Relaxed crystal structures

Li4Sm3Ge4 (Immm), relaxed in PBE:
{"group": "Immm", "cell": {"a": 4.39, "b": 6.789, "c": 14.594}, "sites": [["Li", "8l", 0, 0.31, 0.3286], ["Sm", "2a", 0, 0, 0], ["Sm", "4j", 0.5, 0, 0.3699], ["Ge", "4h", 0, 0.1878, 0.5], ["Ge", "4i", 0, 0, 0.2139]]}

Ho3Pd4Ge4 (Immm), relaxed in PBE:
{"group": "Immm", "cell": {"a": 4.167, "b": 7.103, "c": 13.964}, "sites": [["Pd", "8l", 0, 0.2991, 0.3247], ["Ho", "2a", 0, 0, 0], ["Ho", "4j", 0.5, 0, 0.374], ["Ge", "4h", 0, 0.1883, 0.5], ["Ge", "4i", 0, 0, 0.2179]]}

Ho3Pd4Si4 (Immm), relaxed in PBE:
{"group": "Immm", "cell": {"a": 4.117, "b": 6.969, "c": 13.668}, "sites": [["Pd", "8l", 0, 0.2992, 0.3255], ["Ho", "2a", 0, 0, 0], ["Ho", "4j", 0.5, 0, 0.3751], ["Si", "4h", 0, 0.182, 0.5], ["Si", "4i", 0, 0, 0.2192]]}

Ho3Pt4Si4 (Immm), relaxed in PBE:
{"group": "Immm", "cell": {"a": 4.126, "b": 6.982, "c": 13.529}, "sites": [["Pt", "8l", 0, 0.2976, 0.3279], ["Ho", "2a", 0, 0, 0], ["Ho", "4j", 0.5, 0, 0.3764], ["Si", "4h", 0, 0.1824, 0.5], ["Si", "4i", 0, 0, 0.2215]]}

La3Pt4Zn4 (Immm), relaxed in PBE:
{"group": "Immm", "cell": {"a": 4.164, "b": 7.57, "c": 14.541}, "sites": [["Zn", "8l", 0, 0.307, 0.3263], ["La", "2a", 0, 0, 0], ["La", "4j", 0.5, 0, 0.3727], ["Pt", "4h", 0, 0.2013, 0.5], ["Pt", "4i", 0, 0, 0.2185]]}

Ho3Pt4Al4 (Immm), relaxed in PBE:
{"group": "Immm", "cell": {"a": 4.116, "b": 7.222, "c": 14.104}, "sites": [["Al", "8l", 0, 0.302, 0.3228], ["Ho", "2a", 0, 0, 0], ["Ho", "4j", 0.5, 0, 0.3807], ["Pt", "4h", 0, 0.2044, 0.5], ["Pt", "4i", 0, 0, 0.2175]]}

Sc3Pt4Al4 (Immm), relaxed in PBE:
{"group": "Immm", "cell": {"a": 4.029, "b": 7.049, "c": 13.754}, "sites": [["Al", "8l", 0, 0.2988, 0.3241], ["Sc", "2a", 0, 0, 0], ["Sc", "4j", 0.5, 0, 0.3834], ["Pt", "4h", 0, 0.1995, 0.5], ["Pt", "4i", 0, 0, 0.2166]]}

Sm3Pt4Al4 (Immm), relaxed in PBE:
{"group": "Immm", "cell": {"a": 4.192, "b": 7.248, "c": 14.315}, "sites": [["Al", "8l", 0, 0.3035, 0.322], ["Sm", "2a", 0, 0, 0], ["Sm", "4j", 0.5, 0, 0.38], ["Pt", "4h", 0, 0.2071, 0.5], ["Pt", "4i", 0, 0, 0.2171]]}

Zr3Pt4Si4 (Immm), relaxed in PBE:
{"group": "Immm", "cell": {"a": 4.041, "b": 6.832, "c": 13.13}, "sites": [["Pt", "8l", 0, 0.2946, 0.3277], ["Zr", "2a", 0, 0, 0], ["Zr", "4j", 0.5, 0, 0.3804], ["Si", "4h", 0, 0.185, 0.5], ["Si", "4i", 0, 0, 0.2142]]}

Tm3Pt4Al4 (Immm), relaxed in PBE:
{"group": "Immm", "cell": {"a": 4.092, "b": 7.223, "c": 14.02}, "sites": [["Al", "8l", 0, 0.3017, 0.3229], ["Tm", "2a", 0, 0, 0], ["Tm", "4j", 0.5, 0, 0.3811], ["Pt", "4h", 0, 0.2035, 0.5], ["Pt", "4i", 0, 0, 0.2179]]}
